Relaxed structures: R-3m RbTmO2(10-14) on Pnma LaScO3(111)

3 cells of RbTmO2(10-14) on 1 of LaScO3(111), with [3-2-1-1] along [10-1]; the film is strained by −1.9% and −3.3% in the plane and +2.1% along its normal. The learned potential PET-MAD placed the film on the substrate, for up to three pairs of terminations. DFT then relaxed up to 6 Å on each side of the interface, with the rest of the substrate held and the rest of the film rigid, and the same atoms of each slab alone.

The interface (20 La, 108 O, 24 Rb, 20 Sc and 24 Tm atoms), relaxed in r2SCAN+rVV10:
196
Lattice="8.1028 0 0 3.971 9.041 0 0 0 51.84" pbc="T T F"
La 10.131 6.595 6.695
O 9.725 4.207 6.918
O 3.479 1.61 7.021
O 8.352 7.85 7.174
Sc 3.683 3.563 7.34
O 5.817 3.214 7.408
O 11.465 8.451 7.406
Sc 7.79 3.704 7.507
O 3.959 5.556 7.897
La 5.648 0.859 8.04
La 1.924 0.751 8.335
O 8.274 2.324 8.801
O 7.576 5.155 8.774
O 9.843 6.764 8.998
Sc 7.846 7.221 9.081
Sc 3.752 7.309 9.128
O 3.438 3.139 9.297
O 5.787 7.516 9.46
O 4.022 0.233 9.581
La 5.507 4.634 9.867
La 9.816 4.629 9.97
O 11.327 8.936 10.283
O 3.555 5.952 10.748
O 5.825 2.41 10.766
Sc 3.818 1.805 10.919
Sc 7.827 1.8 10.863
O 1.785 1.29 11.01
O 8.105 6.78 11.15
O 8.394 3.731 11.602
La 6.021 8.099 11.918
La 9.985 8.059 11.997
O 5.829 5.229 12.179
O 3.549 3.398 12.277
O 4.223 0.542 12.512
Sc 3.81 5.444 12.704
Sc 7.862 5.444 12.704
O 7.529 1.306 12.896
O 4.071 7.49 13.132
O 9.894 5.659 13.229
La 5.739 2.83 13.411
La 1.6 2.79 13.49
O 7.333 7.129 13.852
O 7.529 4.155 14.324
O 1.858 0.566 14.373
Sc 3.891 0.016 14.515
Sc 7.942 0.016 14.515
O 4.223 4.919 14.706
O 9.894 8.508 14.657
O 4.42 1.945 15.178
La 10.152 6.284 15.539
La 6.014 6.244 15.619
O 1.858 3.415 15.8
O 7.681 1.584 15.898
O 4.223 7.768 16.134
Sc 3.891 3.63 16.326
Sc 7.942 3.63 16.326
O 7.529 8.532 16.517
O 8.203 5.676 16.753
O 5.923 3.845 16.851
La 1.768 1.015 17.032
La 5.732 0.975 17.112
O 3.362 5.315 17.473
O 3.558 2.34 17.945
O 9.961 7.792 17.994
Sc 3.891 7.243 18.136
Sc 7.942 7.243 18.136
O 8.355 3.104 18.327
O 5.923 6.693 18.278
O 0.467 0.112 18.783
La 2.046 4.436 19.217
La 6.167 4.486 19.208
O 5.988 1.534 19.448
O 7.69 8.809 19.522
O 8.349 6.002 19.775
Sc 8.008 1.807 19.917
Sc 3.991 1.83 19.955
O 3.56 6.755 20.155
O 1.952 1.984 20.409
O 4.212 3.859 20.364
La 9.834 8.181 20.628
La 5.744 8.165 20.699
O 7.534 3.457 21.082
O 7.792 0.415 21.483
O 5.98 5.882 21.529
O 10.043 4.883 21.686
Sc 8.085 5.34 21.781
Sc 3.922 5.452 21.865
O 4.335 1.316 22.007
O 8.29 7.337 22.474
La 2.143 2.699 22.612
La 6.117 2.771 23.012
O 4.098 4.016 23.289
O 4.059 7.061 23.28
O 6.088 9.035 23.294
Sc 8.099 0.126 23.403
Sc 8.201 8.997 23.523
O 7.485 4.691 23.704
O 8.437 2.094 23.938
O 6.171 0.426 23.986
La 6.239 6.564 23.963
O 7.97 8.601 25.576
O 5.497 2.734 25.7
Rb 3.721 5.219 25.686
Rb 2.476 2.151 25.962
Tm 7.433 3.656 26.065
Tm 6.013 0.683 26.23
O 6.623 5.828 26.161
Tm 8.664 6.669 26.47
Rb 5.106 8.278 26.479
O 9.354 4.621 26.593
O 7.957 1.543 26.681
O 10.605 7.622 26.663
O 7.3 3.707 28.443
O 5.882 0.699 28.515
Rb 4.541 3.179 28.55
O 8.582 6.726 28.57
Rb 5.868 6.054 28.832
Rb 3.212 0.133 28.912
Tm 7.896 1.639 28.86
Tm 9.298 4.572 28.859
Tm 10.613 7.638 28.891
O 1.856 2.499 29.162
O 3.169 5.539 29.191
O 4.5 8.552 29.175
O 7.91 1.647 31.118
O 9.234 4.661 31.118
O 10.557 7.675 31.118
Rb 5.238 0.987 31.429
Tm 1.847 2.498 31.426
Rb 6.561 4.001 31.429
Tm 3.171 5.511 31.426
Rb 7.885 7.014 31.429
Tm 4.494 8.525 31.426
O 2.564 0.332 31.735
O 3.888 3.345 31.735
O 5.211 6.359 31.735
O 1.842 2.544 33.688
O 3.166 5.557 33.688
O 4.489 8.571 33.688
Tm 2.558 0.38 33.996
Rb 7.273 1.883 33.998
Tm 3.882 3.394 33.996
Rb 8.596 4.897 33.998
Tm 5.206 6.408 33.996
Rb 9.92 7.911 33.998
O 4.599 1.228 34.305
O 5.923 4.242 34.305
O 7.246 7.255 34.305
O 2.554 0.426 36.258
O 3.877 3.44 36.258
O 5.201 6.454 36.258
Tm 4.593 1.277 36.566
Rb 9.308 2.78 36.568
Tm 5.917 4.29 36.566
Rb 10.631 5.793 36.568
Tm 7.241 7.304 36.566
Rb 11.955 8.807 36.568
O 6.634 2.124 36.875
O 7.957 5.138 36.875
O 9.281 8.152 36.875
O 4.588 1.323 38.828
O 5.912 4.337 38.828
O 7.236 7.35 38.828
Rb 1.916 0.662 39.138
Tm 6.628 2.173 39.136
Rb 3.24 3.676 39.138
Tm 7.952 5.187 39.136
Rb 4.564 6.69 39.138
Tm 9.276 8.2 39.136
O 7.345 0.007 39.444
O 8.669 3.021 39.444
O 9.993 6.034 39.444
O 6.614 2.154 41.432
O 7.938 5.168 41.432
O 9.262 8.181 41.432
Tm 7.286 0.062 41.789
Rb 3.992 1.524 41.844
Tm 8.61 3.076 41.789
Rb 5.316 4.538 41.844
Tm 9.933 6.089 41.789
Rb 6.64 7.552 41.844
O 1.254 0.946 42.066
O 2.578 3.96 42.066
O 3.902 6.973 42.066
O 7.346 0.034 44.115
O 8.669 3.048 44.115
O 9.993 6.061 44.115
Tm 1.349 0.904 44.254
Tm 2.672 3.918 44.254
Tm 3.996 6.932 44.254
O 3.31 1.842 44.572
O 4.634 4.855 44.572
O 5.958 7.869 44.572
Rb 6.022 2.429 44.975
Rb 7.345 5.442 44.975
Rb 8.669 8.456 44.975

The strained slab of R-3m RbTmO2(10-14) alone (48 O, 24 Rb and 24 Tm atoms), relaxed in r2SCAN+rVV10:
96
Lattice="8.1028 0 0 3.971 9.041 0 0 0 33.6" pbc="T T F"
Rb 2.491 2.217 7.35
Rb 3.814 5.231 7.361
Rb 5.137 8.245 7.365
O 5.254 2.784 7.674
O 6.577 5.797 7.675
O 7.901 8.811 7.674
Tm 5.856 0.721 7.991
Tm 7.18 3.735 7.991
Tm 8.503 6.748 7.991
O 7.916 1.612 8.101
O 9.239 4.625 8.1
O 10.563 7.639 8.101
O 5.958 0.675 10.116
O 7.282 3.689 10.115
O 8.605 6.702 10.116
Rb 3.199 0.104 10.355
Tm 8 1.573 10.378
Rb 4.523 3.117 10.357
Tm 9.324 4.587 10.378
Rb 5.847 6.13 10.357
Tm 10.647 7.601 10.379
O 1.869 2.502 10.693
O 3.193 5.516 10.692
O 4.516 8.53 10.692
O 7.941 1.627 12.642
O 9.264 4.641 12.642
O 10.588 7.654 12.642
Rb 5.269 0.967 12.952
Tm 1.878 2.477 12.95
Rb 6.592 3.98 12.952
Tm 3.202 5.491 12.95
Rb 7.916 6.994 12.952
Tm 4.525 8.505 12.95
O 2.595 0.311 13.259
O 3.918 3.325 13.259
O 5.242 6.339 13.259
O 1.873 2.523 15.212
O 3.197 5.537 15.212
O 4.52 8.551 15.212
Tm 2.589 0.36 15.52
Rb 7.304 1.863 15.522
Tm 3.913 3.374 15.52
Rb 8.627 4.877 15.522
Tm 5.237 6.387 15.52
Rb 9.951 7.89 15.522
O 4.63 1.208 15.829
O 5.953 4.221 15.829
O 7.277 7.235 15.829
O 2.584 0.406 17.782
O 3.908 3.42 17.782
O 5.232 6.434 17.782
Tm 4.624 1.256 18.09
Rb 1.236 2.759 18.092
Tm 5.948 4.27 18.09
Rb 2.559 5.773 18.092
Tm 7.272 7.284 18.09
Rb 3.883 8.787 18.092
O 6.665 2.104 18.398
O 7.988 5.118 18.398
O 9.312 8.131 18.398
O 4.619 1.302 20.351
O 5.943 4.316 20.351
O 7.267 7.33 20.351
Rb 1.947 0.642 20.662
Tm 6.659 2.153 20.659
Rb 3.271 3.656 20.662
Tm 7.983 5.167 20.659
Rb 4.595 6.67 20.662
Tm 9.307 8.18 20.659
O 8.7 3 20.968
O 10.023 6.014 20.968
O 11.347 9.028 20.968
O 6.645 2.134 22.955
O 7.969 5.147 22.955
O 9.293 8.161 22.955
Tm 7.317 0.042 23.313
Tm 8.641 3.055 23.313
Tm 9.964 6.069 23.313
Rb 4.023 1.504 23.368
Rb 5.347 4.518 23.368
Rb 6.67 7.531 23.368
O 1.285 0.926 23.589
O 2.609 3.939 23.589
O 3.933 6.953 23.589
O 7.377 0.014 25.639
O 8.7 3.027 25.639
O 10.024 6.041 25.639
Tm 1.38 0.884 25.778
Tm 2.703 3.898 25.778
Tm 4.027 6.911 25.778
O 3.341 1.821 26.096
O 4.665 4.835 26.096
O 5.989 7.849 26.096
Rb 6.053 2.408 26.499
Rb 7.376 5.422 26.499
Rb 8.7 8.436 26.499

The interface (20 La, 108 O, 24 Rb, 20 Sc and 24 Tm atoms), relaxed in r2SCAN+rVV10:
196
Lattice="8.1028 0 0 3.971 9.041 0 0 0 51.84" pbc="T T F"
La 6.015 2.847 6.819
O 5.693 8.608 6.961
O 3.308 7.054 7.143
O 5.615 0.423 7.182
O 4.351 4.226 7.256
Sc 11.842 9.008 7.407
Sc 3.575 0.117 7.51
O 7.335 4.806 7.458
O 7.893 1.996 7.8
La 5.473 6.299 7.913
La 9.574 6.283 8.109
O 3.363 1.611 8.702
O 7.588 7.659 8.79
Sc 3.696 3.618 9.091
Sc 7.873 3.615 9.117
O 9.835 4.222 9.155
O 5.794 3.089 9.325
O 3.891 8.666 9.377
O 4.274 5.564 9.819
La 5.989 0.916 10.154
La 1.823 0.837 10.314
O 9.813 6.988 10.393
O 7.541 5.201 10.511
O 8.19 2.352 10.765
Sc 3.714 7.244 10.923
Sc 7.802 7.232 10.91
O 3.428 3.12 11.154
O 4.079 0.238 11.366
O 5.771 7.535 11.391
La 5.578 4.583 11.683
La 9.736 4.64 11.657
O 11.304 8.944 12.072
O 3.397 5.969 12.543
O 5.829 2.38 12.592
Sc 3.81 1.831 12.734
Sc 7.862 1.831 12.734
O 1.792 1.282 12.876
O 8.194 6.734 12.926
O 8.391 3.759 13.397
La 6.021 8.099 13.759
La 9.985 8.059 13.838
O 5.829 5.229 14.02
O 3.549 3.398 14.117
O 4.223 0.542 14.353
Sc 3.81 5.444 14.545
Sc 7.862 5.444 14.545
O 7.529 1.306 14.737
O 4.071 7.49 14.973
O 9.894 5.659 15.07
La 1.6 2.79 15.331
La 5.739 2.83 15.252
O 7.333 7.129 15.693
O 1.858 0.566 16.214
O 7.529 4.155 16.165
Sc 3.891 0.016 16.356
Sc 7.942 0.016 16.356
O 4.223 4.919 16.547
O 9.894 8.508 16.498
O 4.42 1.945 17.018
La 10.152 6.284 17.38
La 6.014 6.244 17.46
O 1.858 3.415 17.641
O 7.681 1.584 17.739
O 4.223 7.768 17.975
Sc 3.891 3.63 18.166
Sc 7.942 3.63 18.166
O 7.529 8.532 18.358
O 8.203 5.676 18.594
O 5.923 3.845 18.691
La 1.783 1.034 18.93
La 5.745 0.978 18.937
O 3.342 5.334 19.306
O 3.715 2.28 19.691
O 9.944 7.758 19.932
Sc 3.884 7.246 20.018
Sc 7.906 7.276 19.961
O 8.259 3.095 20.112
O 5.903 6.675 20.216
O 0.427 0.091 20.605
La 6.232 4.408 21.032
La 10.01 4.469 20.99
O 6.016 1.522 21.346
O 7.676 8.833 21.331
O 8.288 6.046 21.63
Sc 4.01 1.852 21.745
Sc 8.022 1.76 21.766
O 2 2.117 21.824
O 4.109 3.94 22.046
O 3.574 6.812 22.205
La 9.722 8.287 22.5
La 5.778 8.019 22.648
O 7.845 3.556 22.837
O 0.296 0.607 23.419
Sc 3.949 5.197 23.544
Sc 8.015 5.523 23.564
O 5.939 5.647 23.58
O 9.986 5.01 23.749
O 4.08 1.62 23.787
O 8.045 7.585 23.985
La 1.935 2.481 24.07
O 3.952 4.314 25.471
Rb 10.44 6.884 25.91
O 5.209 7.407 25.875
Rb 7.828 0.76 26.026
Tm 4.621 2.203 26.013
O 2.488 1.409 26.069
Tm 7.211 8.28 26.056
Tm 5.802 5.34 26.181
O 7.809 6.134 26.442
O 5.22 0.174 26.487
O 6.526 3.232 26.477
Rb 9.147 3.945 26.552
O 4.491 2.303 28.335
O 5.767 5.319 28.389
O 7.157 8.294 28.358
Rb 4.408 7.764 28.621
Tm 5.162 0.198 28.698
Rb 1.817 1.639 28.723
Tm 6.462 3.195 28.718
Tm 7.784 6.247 28.744
Rb 3.128 4.728 28.789
O 7.166 1.119 29.045
O 9.813 7.114 29.022
O 8.484 4.134 29.067
O 5.115 0.243 30.981
O 6.439 3.257 30.981
O 7.762 6.27 30.981
Tm 7.155 1.093 31.289
Rb 3.766 2.596 31.292
Tm 8.478 4.107 31.289
Rb 5.09 5.61 31.292
Tm 9.802 7.12 31.289
Rb 6.414 8.623 31.292
O 1.092 1.941 31.598
O 2.416 4.954 31.598
O 3.74 7.968 31.598
O 7.15 1.139 33.551
O 8.473 4.153 33.551
O 9.797 7.167 33.551
Rb 4.478 0.479 33.861
Tm 1.087 1.99 33.859
Rb 5.801 3.493 33.861
Tm 2.411 5.003 33.859
Rb 7.125 6.506 33.861
Tm 3.734 8.017 33.859
O 3.127 2.837 34.168
O 4.451 5.851 34.168
O 5.775 8.864 34.168
O 1.082 2.036 36.121
O 2.406 5.049 36.121
O 3.729 8.063 36.121
Rb 6.513 1.375 36.431
Tm 3.122 2.886 36.429
Rb 7.836 4.389 36.431
Tm 4.446 5.9 36.429
Rb 9.16 7.403 36.431
Tm 5.769 8.913 36.429
O 3.839 0.72 36.738
O 5.162 3.733 36.738
O 6.486 6.747 36.738
O 3.117 2.932 38.691
O 4.441 5.946 38.691
O 5.764 8.959 38.691
Tm 3.833 0.769 38.999
Rb 8.548 2.272 39.001
Tm 5.157 3.782 38.999
Rb 9.871 5.285 39.001
Tm 6.481 6.796 38.999
Rb 11.195 8.299 39.001
O 5.874 1.616 39.307
O 7.197 4.63 39.307
O 8.521 7.644 39.307
O 3.819 0.749 41.295
O 5.143 3.763 41.295
O 6.467 6.777 41.295
Rb 1.197 0.12 41.707
Tm 5.814 1.671 41.653
Rb 2.521 3.134 41.707
Tm 7.138 4.685 41.653
Rb 3.844 6.147 41.707
Tm 8.462 7.699 41.653
O 7.886 2.555 41.929
O 9.209 5.569 41.929
O 10.533 8.582 41.929
O 5.874 1.643 43.978
O 7.198 4.657 43.978
O 8.522 7.671 43.978
Tm 7.98 2.514 44.117
Tm 9.304 5.527 44.117
Tm 10.627 8.541 44.117
O 0.515 0.437 44.435
O 1.839 3.451 44.435
O 3.163 6.465 44.435
Rb 3.227 1.024 44.839
Rb 4.55 4.038 44.839
Rb 5.874 7.051 44.839
